Relaxed surfaces of MnF8K6ZrTiO4 (C2/m)

Miller indices refer to the conventional cell with roughly a = 5.7 Å, b = 39.8 Å, c = 5.7 Å, beta = 90.1°. A slab's termination, or an adsorbate's site, needn't be the most stable one. Unless it was free, the lattice is the bulk crystal's, which may come from another functional.

A (010) slab (16 F, 12 K, 2 Mn, 8 O, 2 Ti and 2 Zr atoms), relaxed in r2SCAN+rVV10:
42
Lattice="5.6534 0 0 -0.0012 5.6526 0 0 0 33.2923" pbc="T T F"
F 0 0 7.786
F 2.826 2.826 7.9
K 2.827 0 7.989
K -0.001 2.826 7.991
Zr 0 0 9.896
O 1.459 1.459 9.901
O 4.194 1.459 9.901
Ti 2.826 2.826 9.896
O 1.459 4.193 9.901
O 4.193 4.193 9.901
K 2.827 0 11.846
K -0.001 2.826 11.846
F 2.826 2.826 11.926
F 0 0 12.021
F 2.827 0 14.493
F -0.001 2.826 14.493
K 0 0 14.594
K 2.826 2.826 14.552
Mn 2.827 0 16.646
F 4.529 1.124 16.646
F 1.707 1.708 16.646
Mn -0.001 2.826 16.646
F 3.945 3.945 16.646
F 1.123 4.529 16.646
K 0 0 18.698
K 2.826 2.826 18.741
F 2.827 0 18.799
F -0.001 2.826 18.8
F 0 0 21.271
K 2.827 0 21.446
K -0.001 2.826 21.446
F 2.826 2.826 21.366
Zr 0 0 23.396
O 1.459 1.459 23.391
O 4.194 1.459 23.391
Ti 2.826 2.826 23.397
O 1.459 4.193 23.391
O 4.193 4.193 23.391
K 2.827 0 25.303
K -0.001 2.826 25.301
F 2.826 2.826 25.392
F 0 0 25.506
